Relaxed structures: Fm-3m Ag(100) on I-4 ZnIn2Te4(100)

10 cells of Ag(100) on 1 of ZnIn2Te4(100), with [01-3] along [010]; the film is strained by −4.1% and −4.7% in the plane and +5.7% along its normal. The learned potential PET-MAD placed the film on the substrate, for up to three pairs of terminations. DFT then relaxed up to 6 Å on each side of the interface, with the rest of the substrate held and the rest of the film rigid, and the same atoms of each slab alone.

The interface (Ag60In16Te32Zn8), relaxed in r2SCAN+rVV10:
116
Lattice="6.1529 0 0 0 12.3832 0 0 0 51.2" pbc="T T F"
Te 1.627 7.568 6.936
Te 4.676 10.902 6.87
In 0.036 9.179 8.441
Zn 2.68 6.663 9.029
In 3.502 11.873 9.084
Te 1.449 4.566 10.018
Te 4.843 1.67 10.148
Te 4.487 7.923 10.379
Te 1.483 10.669 10.475
Zn 0.001 0.03 11.812
In 3.058 3.113 11.807
In 6.142 6.186 11.811
Te 4.524 10.746 13.113
Te 1.766 7.829 13.25
Te 1.31 1.637 13.432
Te 4.705 4.555 13.569
In 3.076 0 14.879
Zn 3.076 6.192 14.879
In 0 9.287 14.879
Te 1.447 4.555 16.19
Te 4.843 1.637 16.327
Te 4.387 7.829 16.509
Te 1.629 10.746 16.645
Zn 0 0 17.956
In 3.076 3.096 17.956
In 0 6.192 17.956
Te 4.524 10.746 19.266
Te 1.766 7.829 19.403
Te 1.31 1.637 19.585
Te 4.705 4.555 19.722
In 3.076 0 21.032
Zn 3.076 6.192 21.032
In 0 9.287 21.032
Te 1.447 4.555 22.343
Te 4.843 1.637 22.48
Te 4.387 7.829 22.661
Te 1.629 10.746 22.798
Zn 0 0 24.109
In 3.076 3.096 24.109
In 0 6.192 24.109
Te 4.524 10.746 25.419
Te 1.766 7.829 25.556
Te 1.31 1.637 25.738
Te 4.705 4.555 25.875
In 3.012 12.29 27.149
In 6.055 9.167 27.151
Zn 3.092 6.213 27.262
Te 4.766 1.729 28.39
Te 1.226 4.911 28.632
Te 4.45 7.814 28.924
Te 1.598 10.575 28.928
Zn 0.163 0.188 29.668
In 2.925 3.211 29.975
In 0.701 7.051 30.739
Te 1.892 1.017 31.434
Te 4.36 5.075 31.514
Ag 1.207 8.4 33.341
Ag 3.722 7.29 33.484
Ag 4.976 9.744 33.523
Ag 2.473 10.851 33.507
Ag 2.493 4.788 33.639
Ag 0.034 5.951 33.599
Ag 0.051 12.192 33.57
Ag 3.729 0.946 33.673
Ag 1.259 2.335 33.743
Ag 4.933 3.424 33.675
Ag 3.099 9.053 35.627
Ag 1.859 6.625 35.704
Ag 5.561 7.842 35.67
Ag 0.666 10.286 35.654
Ag 4.353 11.521 35.72
Ag 1.881 0.374 35.785
Ag 5.564 1.634 35.776
Ag 3.111 2.882 35.8
Ag 0.651 4.144 35.771
Ag 4.328 5.384 35.777
Ag 3.733 1.005 37.918
Ag 1.262 2.256 37.914
Ag 4.956 3.508 37.913
Ag 2.487 4.754 37.91
Ag 0.021 5.999 37.901
Ag 3.706 7.24 37.877
Ag 1.253 8.462 37.863
Ag 4.958 9.682 37.854
Ag 2.507 10.899 37.874
Ag 0.04 12.14 37.894
Ag 1.876 0.403 40.038
Ag 5.568 1.641 40.038
Ag 3.107 2.88 40.038
Ag 0.645 4.118 40.038
Ag 4.337 5.356 40.038
Ag 1.876 6.594 40.038
Ag 5.568 7.833 40.038
Ag 3.107 9.071 40.038
Ag 0.645 10.309 40.038
Ag 4.337 11.548 40.038
Ag 3.714 1.015 42.196
Ag 1.253 2.253 42.196
Ag 4.945 3.492 42.196
Ag 2.484 4.73 42.196
Ag 0.023 5.968 42.196
Ag 3.714 7.206 42.196
Ag 1.253 8.445 42.196
Ag 4.945 9.683 42.196
Ag 2.484 10.921 42.196
Ag 0.023 12.16 42.196
Ag 1.869 0.397 44.334
Ag 5.56 1.635 44.334
Ag 3.099 2.873 44.334
Ag 0.638 4.112 44.334
Ag 4.33 5.35 44.334
Ag 1.869 6.588 44.334
Ag 5.56 7.827 44.334
Ag 3.099 9.065 44.334
Ag 0.638 10.303 44.334
Ag 4.33 11.541 44.334

The strained slab of Fm-3m Ag(100) alone (Ag60), relaxed in r2SCAN+rVV10:
60
Lattice="6.1529 0 0 0 12.3832 0 0 0 24" pbc="T T F"
Ag 3.728 1.028 6.626
Ag 1.259 2.251 6.626
Ag 4.959 3.505 6.625
Ag 2.49 4.729 6.624
Ag 0.036 5.981 6.625
Ag 3.721 7.206 6.626
Ag 1.268 8.457 6.626
Ag 4.952 9.682 6.627
Ag 2.498 10.935 6.627
Ag 0.028 12.158 6.627
Ag 1.878 0.399 8.764
Ag 5.572 1.643 8.764
Ag 3.108 2.876 8.763
Ag 0.649 4.119 8.764
Ag 4.339 5.353 8.763
Ag 1.88 6.594 8.763
Ag 5.57 7.829 8.764
Ag 3.111 9.072 8.764
Ag 0.648 10.306 8.765
Ag 4.341 11.549 8.767
Ag 3.727 1.016 10.922
Ag 1.273 2.27 10.922
Ag 4.958 3.493 10.922
Ag 2.505 4.745 10.922
Ag 0.036 5.97 10.923
Ag 3.734 7.221 10.922
Ag 1.267 8.446 10.921
Ag 4.965 9.699 10.924
Ag 2.496 10.923 10.922
Ag 0.042 12.176 10.922
Ag 1.887 0.404 13.08
Ag 5.579 1.642 13.08
Ag 3.118 2.88 13.08
Ag 0.656 4.119 13.08
Ag 4.348 5.357 13.08
Ag 1.887 6.595 13.08
Ag 5.579 7.833 13.08
Ag 3.118 9.072 13.08
Ag 0.656 10.31 13.08
Ag 4.348 11.548 13.08
Ag 3.725 1.016 15.238
Ag 1.264 2.254 15.238
Ag 4.956 3.492 15.238
Ag 2.495 4.731 15.238
Ag 0.034 5.969 15.238
Ag 3.725 7.207 15.238
Ag 1.264 8.445 15.238
Ag 4.956 9.684 15.238
Ag 2.495 10.922 15.238
Ag 0.034 12.16 15.238
Ag 1.879 0.397 17.376
Ag 5.571 1.636 17.376
Ag 3.11 2.874 17.376
Ag 0.649 4.112 17.376
Ag 4.341 5.351 17.376
Ag 1.879 6.589 17.376
Ag 5.571 7.827 17.376
Ag 3.11 9.066 17.376
Ag 0.649 10.304 17.376
Ag 4.341 11.542 17.376
